Relaxed structures: amorphous Hf62Zr20Si18 oxide

A learned potential made each cell by melting and quenching, and DFT then relaxed it at 0 K.

A cell of the glass, with its volume free (Hf21O68Si6Zr7), relaxed in r2SCAN+rVV10:
102
Lattice="10.7782 0 0 0 10.7782 0 0 0 10.7782" pbc="T T T"
O 10.084 1.795 0.316
O 3.992 1.972 0.457
O 10.197 4.412 0.871
Hf 3.986 7.833 0.86
O 8.142 10.215 0.969
O 1.255 10.35 1.028
Hf 8.281 1.429 1.062
Si 6.456 5.247 1.092
O 5.378 9.219 1.266
O 5.92 3.809 1.447
O 8.009 7.772 1.373
O 2.586 4.62 1.567
Hf 9.53 6.276 1.583
O 5.341 6.416 1.566
O 10.631 8.169 1.732
O 1.889 2.034 1.916
Si 3.587 2.046 2.046
Hf 0.884 3.951 2.241
O 2.724 7.164 2.24
O 7.618 5.486 2.262
O 3.632 0.46 2.525
O 6.492 1.286 2.572
O 8.43 2.817 2.62
Hf 9.111 9.311 2.663
O 9.64 0.604 2.795
O 0.211 5.817 2.9
Hf 1.477 0.119 3.146
O 4.228 3.032 3.128
Zr 5.591 10.405 3.1
Zr 3.493 5.322 3.211
Hf 6.485 3.315 3.356
Hf 6.723 7.234 3.412
O 7.31 9.301 3.523
O 8.934 7.28 3.572
Hf 1.126 7.693 3.557
Si 9.34 1.949 3.686
O 10.713 2.814 3.79
O 2.514 9.331 3.843
O 0.092 9.463 3.758
O 5.051 8.329 3.944
O 5.417 5.235 3.951
O 2.012 4.26 4.068
O 7.816 4.29 4.785
O 2.791 6.832 4.798
O 4.846 0.124 4.928
O 1.559 1.029 4.887
O 8.595 1.62 5.052
Zr 9.066 6.026 5.247
O 5.854 2.82 5.273
O 7.041 6.663 5.26
O 0.215 7.044 5.296
Zr 3.871 9.187 5.384
Hf 1.078 3.304 5.601
O 10.094 4.349 5.992
Hf 6.011 4.865 5.97
Zr 4.456 1.912 6.482
Hf 8.819 2.894 6.608
Hf 1.76 6.82 6.552
O 2.218 8.863 6.651
O 10.547 9.883 6.744
O 10.728 1.993 6.752
O 2.45 2.433 6.807
O 4.311 4.151 6.761
Hf 1.221 0.398 6.855
O 1.741 4.857 6.894
O 3.319 0.118 7.039
O 8.883 6.862 7.063
O 7.753 9.712 7.058
O 7.463 4.301 7.312
O 5.111 9.158 7.317
O 5.988 0.944 7.56
O 5.875 6.22 7.721
Si 6.377 10.13 7.708
Hf 9.35 8.764 7.775
O 3.417 7.154 7.904
O 0.486 7.264 8.243
Hf 2.859 3.907 8.383
Hf 3.264 9.249 8.47
O 4.287 2.44 8.579
O 9.042 2.536 8.562
Hf 7.757 5.893 8.572
Si 4.642 6.476 8.744
O 9.624 5.133 8.988
O 1.521 10.352 9.004
O 7.854 7.815 9.19
Si 0.182 6.029 9.263
O 1.56 2.4 9.409
O 4.071 5.162 9.447
O 6.471 10.223 9.373
O 1.266 4.863 9.456
O 9.816 9.424 9.601
Hf 5.396 1.302 9.71
Zr 10.402 3.206 9.752
O 5.092 7.641 9.855
O 3.909 10.625 9.875
O 2.532 8.255 10.281
O 7.094 5.488 10.427
Zr 2.214 0.881 10.524
O 7.02 1.993 10.503
O 10.61 6.834 10.622
Hf 0.568 8.823 10.607
Hf 7.044 8.788 10.709

A cell of the glass, with its volume free (Hf21O68Si6Zr7), relaxed in r2SCAN+rVV10:
102
Lattice="10.6687 0 0 0 10.6687 0 0 0 10.6687" pbc="T T T"
Hf 9.08 8.062 0.139
Hf 1.619 8.825 0.322
O 4.95 9.474 0.396
Hf 1.889 1.674 0.599
O 8.974 6.166 0.747
O 1.018 5.551 0.947
O 2.976 3.346 1.117
O 6.343 1.297 1.217
Zr 7.07 5.303 1.267
O 3.667 0.643 1.377
O 10.54 8.95 1.407
O 8.788 1.205 1.528
O 5.359 4.163 1.504
O 5.942 7.049 1.473
O 8.088 9.127 1.515
O 2.979 8.62 1.744
O 0.666 1.031 2.036
Si 4.143 9.784 1.962
O 7.91 3.635 2.107
Si 1.117 5.235 2.501
Hf 9.617 10.362 2.547
Hf 3.986 3.322 2.84
O 0.304 3.833 2.813
O 5.504 9.447 2.804
Hf 6.991 8.148 2.877
Hf 7.222 1.867 2.999
O 2.646 5.166 3.073
O 7.726 6.068 3.139
O 0.025 6.161 3.36
O 5.214 1.832 3.525
Hf 9.065 4.54 3.542
O 7.907 0.126 3.729
O 3.397 10.042 3.705
Zr 0.701 2.02 3.858
O 2.678 2.23 3.93
O 9.01 8.637 3.851
O 9.168 2.423 3.962
O 3.753 7.203 4.089
O 0.068 0.114 4.382
O 4.584 4.548 4.367
Si 3.175 8.65 4.548
Si 3.374 5.682 4.648
Hf 10.513 7.693 4.734
O 7.032 3.256 4.83
O 1.597 8.519 4.801
O 6.749 8.209 4.911
Hf 4.415 0.728 5.028
O 1.974 5.324 5.418
O 9.402 4.515 5.49
Hf 7.912 9.858 5.54
O 6.17 0.226 5.643
O 0.335 2.48 5.82
O 4.051 8.938 5.936
Hf 8.663 2.676 6.029
Hf 5.598 4.051 6.229
O 4.249 5.925 6.202
O 2.559 0.419 6.328
O 4.432 2.354 6.287
O 10.439 6.507 6.312
O 9.852 8.956 6.316
Zr 0.358 0.136 6.486
O 8.986 0.727 6.502
Zr 5.737 7.487 6.466
Hf 0.537 4.549 6.596
O 6.762 5.804 6.834
O 7.072 9 7.335
O 7.232 3.308 7.359
O 2.128 7.385 7.399
O 2.287 3.792 7.514
Hf 3.038 1.92 7.72
Hf 3.092 9.177 7.841
O 9.87 3.468 7.909
Hf 0.054 7.678 7.943
O 1.073 9.51 7.917
Zr 3.072 5.698 8.041
O 0.993 1.483 8.105
O 4.745 4.285 8.166
O 4.794 7.674 8.228
O 4.158 0.152 8.447
O 0.88 5.544 8.464
Zr 7.539 4.923 8.588
O 9.08 6.228 8.764
Si 10.509 2.307 8.901
Si 7.502 9.363 8.863
O 9.124 9.103 9.013
O 9.371 1.312 9.373
O 6.986 0.129 9.457
O 3.465 2.188 9.724
O 3.077 8.364 9.714
O 6.991 8.142 9.84
O 6.052 2.641 9.855
O 6.217 5.548 10.012
O 3.639 5.807 10.016
O 0.296 7.516 10.01
Hf 10.39 5.163 10.132
O 0.555 3.077 10.179
O 8.515 3.934 10.193
Zr 5.059 0.727 10.288
Hf 4.526 3.96 10.288
Hf 4.985 7.54 10.304
O 1.624 10.646 10.343
Hf 7.883 1.912 10.55

A cell of the glass, with its volume free (Hf21O66Si6Zr6), relaxed in r2SCAN+rVV10:
99
Lattice="10.8412 0 0 0 10.8412 0 0 0 10.8412" pbc="T T T"
Hf 8.578 0.78 0.309
O 9.494 2.649 0.256
O 6.846 4.545 0.344
O 1.695 3.547 0.364
O 4.116 6.845 0.375
O 9.467 5.144 0.499
O 3.884 0.07 0.715
O 1.059 0.436 0.811
Hf 2.6 5.379 0.793
Hf 4.046 8.936 1.042
Hf 2.566 1.707 1.159
O 2.098 8.597 1.184
Zr 5.84 6.067 1.502
O 10.212 7.893 1.531
Hf 8.302 8.491 1.546
Hf 8.135 3.57 1.627
O 6.09 8.361 1.745
O 9.478 10.379 1.756
O 4.187 4.805 1.88
Hf 0.654 9.687 1.921
O 7.878 6.531 2.14
O 8.045 1.657 2.204
O 1.316 5.725 2.209
Hf 10.237 5.99 2.297
O 4.193 2.108 2.368
O 1.612 2.458 2.802
O 6.579 4.236 2.896
O 9.18 4.334 3.073
O 3.984 8.903 3.12
O 1.918 10.726 3.33
O 8.125 9.143 3.397
Zr 4.652 3.551 3.497
O 5.444 6.598 3.512
O 6.116 10.767 3.633
Zr 8.735 0.376 3.678
Hf 6.036 8.644 3.808
Si 1.28 1.335 3.883
O 10.52 1.06 3.969
O 0.393 8.821 4.033
O 9.654 6.462 4.141
Hf 7.704 5.503 4.264
Zr 2.486 8.873 4.515
O 3.348 4.572 4.753
Si 6.116 0.958 4.865
O 7.404 7.425 5.002
Hf 9.424 8.238 5.001
O 7.651 1.522 5.057
O 5.164 2.223 5.152
O 2.507 6.982 5.193
O 1.93 1.653 5.331
O 5.917 4.859 5.288
Hf 4.439 6.315 5.331
O 4.782 8.377 5.463
O 8.834 10.139 5.555
O 0.352 3.916 5.972
O 8.263 4.469 5.954
O 6.08 10.761 6.143
O 2.932 10.025 6.167
Hf 2.083 4.676 6.365
O 9.891 7.478 6.738
O 9.947 1.349 6.926
Zr 6.349 3.74 6.936
Hf 9.607 3.467 7.017
Hf 8.046 0.368 7.111
Hf 2.455 0.974 7.086
O 4.098 5.577 7.192
Zr 4.797 9.579 7.183
O 7.749 2.405 7.526
O 1.279 5.921 7.637
O 2.721 3.088 7.701
O 5.683 7.9 7.913
O 8.715 9.37 8.052
O 1.081 0.226 8.246
O 4.001 0.327 8.174
Si 9.721 8.081 8.201
O 5.2 2.79 8.338
O 6.524 5.192 8.333
Si 10.615 1.124 8.418
O 6.518 10.542 8.456
O 0.195 2.661 8.737
O 9.447 4.615 8.702
Si 1.461 6.922 8.88
O 2.973 7.526 8.88
O 0.346 8.132 8.889
Si 3.793 3.242 8.983
Hf 4.689 6.443 9.02
O 8.71 7.296 9.241
O 9.377 0.61 9.283
Hf 7.037 8.727 9.278
O 3.774 4.7 9.71
Hf 7.913 5.478 9.742
Hf 5.099 0.586 9.96
O 3.571 2.103 10.128
O 5.157 9.336 10.112
O 1.155 5.918 10.166
Hf 10.801 3.979 10.252
O 6.478 6.921 10.31
O 6.75 1.339 10.714
O 7.894 9.638 10.818

A cell of the glass, with its volume free (Hf20O66Si6Zr7), relaxed in r2SCAN+rVV10:
99
Lattice="10.9844 0 0 0 10.9844 0 0 0 10.9844" pbc="T T T"
O 10.056 0.573 0.09
O 6.654 10.602 0.101
O 2.158 7.751 0.492
Si 5.168 10.215 0.546
O 7.505 7.753 0.722
O 4.217 0.484 0.871
Si 0.689 8.324 0.866
O 1.751 4.995 0.985
O 1.5 2.119 1.113
O 9.226 4.553 1.069
O 5.142 3.266 1.181
Hf 0.137 3.758 1.427
Zr 8.843 6.493 1.508
Zr 3.587 2.182 1.573
O 0.822 9.705 1.626
Hf 5.71 7.177 1.686
Hf 0.234 0.603 1.772
O 10.859 7.238 1.828
O 5.252 9.152 1.777
Zr 7.013 3.514 1.922
O 6.981 5.603 1.888
O 7.822 1.599 2.001
O 4.057 6.12 2.164
Si 2.655 5.327 2.3
O 10.435 2.32 2.686
O 2.901 3.852 2.967
O 9.667 10.859 3.132
O 10.981 4.756 3.249
Si 8.206 0.693 3.281
O 3.923 1.481 3.419
O 2.023 6.414 3.41
O 7.08 10.549 3.426
O 1.336 0.349 3.563
O 8.967 7.093 3.57
O 5.857 3.368 3.745
O 8.307 4.043 3.706
O 5.727 7.438 3.806
Hf 0.031 6.72 3.942
O 3.7 9.24 3.928
Hf 5.75 9.481 4.287
Hf 10.009 3.261 4.448
Hf 3.824 6.944 4.411
Hf 3.069 0.037 4.588
O 8.364 1.616 4.621
Hf 4.079 3.245 4.659
O 0.365 8.525 4.815
Hf 10.871 10.507 4.806
O 3.948 5.144 5.117
Zr 7.124 3.66 5.356
Hf 8.107 6.942 5.449
O 10.793 1.537 5.543
O 9.831 5.639 5.453
O 4.924 10.793 5.621
O 7.094 8.699 5.651
O 2.967 1.873 5.774
O 6.886 5.554 5.837
O 0.575 3.833 5.977
O 1.677 10.429 6.039
O 3.423 7.792 6.105
O 0.992 6.487 6.237
O 9.486 10.346 6.217
O 5.457 2.785 6.262
O 8.888 3.263 6.313
Si 0.008 5.241 6.559
Zr 1.68 8.452 6.704
O 7.233 0.395 6.868
Hf 1.354 2.081 6.909
Hf 9.135 1.332 7.011
Hf 5.364 1.074 7.294
O 8.958 7.573 7.277
Hf 7.941 9.499 7.359
O 0.048 1.026 8.036
O 0.135 9.005 8.038
O 10.515 5.22 8.111
O 3.685 0.383 8.213
O 1.97 3.374 8.22
O 2.865 8.807 8.464
O 6.722 8.515 8.578
O 8.835 2.383 8.779
Hf 10.399 7.289 8.844
O 8.809 10.67 8.847
O 6.204 1.367 9.043
O 7.342 5.205 9.025
O 1.338 6.717 9.07
Si 3.163 10.253 9.234
Hf 1.566 4.736 9.528
Hf 10.833 10.579 9.471
Zr 7.036 7.001 9.747
Hf 8.853 4.13 9.79
O 3.379 5.407 9.805
Hf 3.289 7.354 9.941
O 1.795 10.726 9.938
Zr 7.728 1.09 10.257
O 9.176 6.466 10.256
O 4.255 9.546 10.278
O 10.92 3.858 10.375
O 10.749 8.592 10.504
O 5.208 7.047 10.679
O 7.604 3.04 10.906

A cell of the glass, with its volume free (Hf21O68Si6Zr7), relaxed in r2SCAN+rVV10:
102
Lattice="10.749 0 0 0 10.749 0 0 0 10.749" pbc="T T T"
O 4.746 9.772 0.021
O 2.124 10.731 0.063
Hf 0.236 0.842 0.166
O 0.105 4.881 0.369
O 9.535 2.273 0.644
O 1.41 2.841 0.732
Hf 4.274 7.724 0.714
O 3.891 1.717 0.816
O 8.198 6.851 0.93
O 10.694 7.351 0.885
O 5.099 4.194 0.973
O 10.339 9.858 1.034
Hf 6.751 5.337 1.287
O 2.98 6.259 1.447
Zr 3.023 4.228 1.546
O 2.279 8.72 1.583
Hf 3.521 10.633 1.678
Zr 9.07 8.451 1.762
O 7.049 10.719 1.753
Hf 10.545 3.522 1.896
O 8.605 4.375 1.988
O 5.662 6.877 2.014
O 0.253 1.202 2.349
O 4.671 9.084 2.347
Hf 1.369 7.14 2.65
O 1.22 5.054 2.893
O 5.023 1.087 3.019
Si 6.596 0.605 3.192
O 10.229 7.626 3.337
O 7.817 8.107 3.331
O 4.019 3.987 3.427
O 6.478 4.78 3.412
O 2.643 0.391 3.479
O 7.477 1.899 3.497
O 1.966 2.703 3.454
Si 1.207 1.2 3.625
Hf 5.817 8.113 3.678
O 10.192 3.39 3.887
Hf 8.197 3.715 3.882
Si 5.112 4.866 4.281
O 2.176 7.68 4.295
O 6.594 10.189 4.322
Hf 3.894 2.055 4.394
O 4.818 6.416 4.58
Hf 1.199 4.106 4.815
O 8.75 5.46 5.002
Hf 8.912 7.494 4.98
O 4.523 8.91 5.029
O 0.772 1.058 5.146
O 5.042 3.86 5.596
O 2.442 5.447 5.7
O 7.698 3.275 5.752
O 6.984 8.025 5.769
O 10 8.887 5.785
O 4.98 1.211 5.87
O 2.581 2.888 5.87
Zr 3.317 7.53 5.903
Hf 5.915 9.721 6.312
O 0.078 3.564 6.455
O 10.257 6.254 6.788
Hf 6.255 2.506 6.853
Hf 8.976 4.537 6.905
O 7.134 0.552 7.042
Hf 1.066 1.837 7.09
O 1.588 7.886 7.126
O 9.998 0.78 7.15
Hf 3.38 4.387 7.236
Zr 0.167 9.602 7.343
O 4.372 6.248 7.357
O 4.173 9.198 7.364
O 1.928 0.041 7.582
O 7.196 5.167 7.556
Si 0.76 6.613 7.755
Si 8.548 0.702 7.894
O 8.203 2.527 7.924
O 8.798 9.66 7.99
O 5.065 3.519 8.162
O 1.711 5.366 8.222
O 2.445 2.853 8.307
Hf 6.114 6.609 8.313
O 6.419 8.762 8.289
O 9.803 4.492 8.894
O 8.254 7.16 8.883
Zr 3.505 10.162 8.938
Si 7.915 8.725 8.968
O 4.995 0.874 9.091
O 0.165 7.267 9.145
O 0.203 2.069 9.168
O 0.196 10.001 9.375
O 8.364 0.781 9.541
Hf 1.13 3.822 9.627
O 2.914 8.307 9.775
Hf 8.456 2.965 9.886
Zr 4.679 2.821 10.121
O 5.496 6.632 10.189
O 3.101 4.259 10.264
O 7.717 4.79 10.309
Hf 9.456 6.099 10.274
O 7.786 9.213 10.502
Zr 6.553 0.182 10.581
O 6.641 2.287 10.589
Hf 1.081 8.696 10.592

A cell of the glass, with its volume free (Hf21O66Si6Zr6), relaxed in r2SCAN+rVV10:
99
Lattice="10.7787 0 0 0 10.7787 0 0 0 10.7787" pbc="T T T"
Hf 7.409 3.363 0.008
O 8.868 7.812 0.239
O 2.425 9.091 0.236
O 6.18 4.918 0.341
Zr 0.011 5.452 0.462
O 6.312 7.804 0.577
O 5.114 10.241 0.681
Hf 1.032 10.737 0.687
O 1.82 4.534 1.073
Hf 4.334 5.126 1.142
Zr 4.352 8.432 1.194
O 1.338 1.996 1.369
Hf 7.726 9.094 1.376
O 10.037 10.429 1.412
O 7.974 2.809 1.76
O 3.893 3.326 1.993
O 10.689 6.321 2.228
O 4.012 6.677 2.339
O 7.316 0.372 2.614
O 1.516 10.424 2.602
O 7.782 6.689 2.715
Hf 1.876 3.44 2.823
O 6.086 8.962 2.77
Si 8.009 1.835 3.034
O 3.492 8.992 2.989
O 5.627 4.726 3.143
O 8.807 9.115 3.188
O 4.881 0.621 3.481
O 9.53 1.553 3.464
Hf 9.519 7.198 3.536
Si 6.152 10.38 3.538
Hf 10.436 10.388 3.493
Hf 5.045 2.878 3.671
O 2.32 5.222 3.891
O 0.244 3.571 3.983
O 3.055 2.271 4.111
Hf 2.922 10.689 4.065
O 7.002 2.402 4.181
Hf 6.448 6.276 4.154
Hf 3.129 7.274 4.168
O 0.014 8.621 4.583
O 1.115 0.702 4.781
O 9.857 5.892 4.999
O 4.828 7.045 4.976
O 6.548 10.106 5.107
O 2.624 9.097 5.241
O 7.924 7.534 5.322
O 9.507 0.151 5.433
Hf 10.48 2.069 5.357
Hf 0.878 5.109 5.412
O 7.145 5.138 5.637
O 4.915 3.235 5.697
O 1.872 6.793 5.866
Hf 8.436 9.395 5.945
O 3.827 0.507 6.043
O 1.439 3.323 6.117
Hf 3.175 2.372 6.247
O 8.951 3.027 6.269
Zr 1.137 8.629 6.515
Hf 6.926 3.344 6.644
Hf 8.699 6.144 6.779
Zr 5.378 10.299 6.955
O 6.799 1.343 7.104
O 9.887 8.409 7.117
O 10.52 5.267 7.291
O 4.656 8.595 7.342
O 0.034 1.958 7.502
O 1.203 10.416 7.463
O 3.759 5.18 7.719
O 7.447 9.628 7.675
O 8.052 4.585 7.961
O 3.205 2.675 8.246
Si 0.27 0.591 8.334
Hf 9.851 3.62 8.256
O 5.788 3.52 8.412
O 2.178 8.036 8.407
O 9.515 0.057 8.519
Zr 4.185 6.999 8.457
Si 4.246 3.914 8.607
O 8.496 7.059 8.623
O 6.019 6.535 8.813
O 5.292 0.143 8.913
Zr 7.485 0.723 8.913
Hf 9.149 8.864 9.201
O 8.534 2.412 9.388
O 0.943 1.12 9.728
O 0.446 3.854 9.749
Si 1.562 8.245 9.889
O 0.281 9.284 9.863
O 3.762 4.116 10.159
Hf 7.351 6.47 10.256
O 0.905 6.833 10.277
O 7.83 10.036 10.331
Si 4.911 0.669 10.43
Hf 2.097 2.832 10.433
O 3.891 6.899 10.536
O 3.455 1.285 10.613
O 6.218 1.702 10.562
O 8.819 4.923 10.642
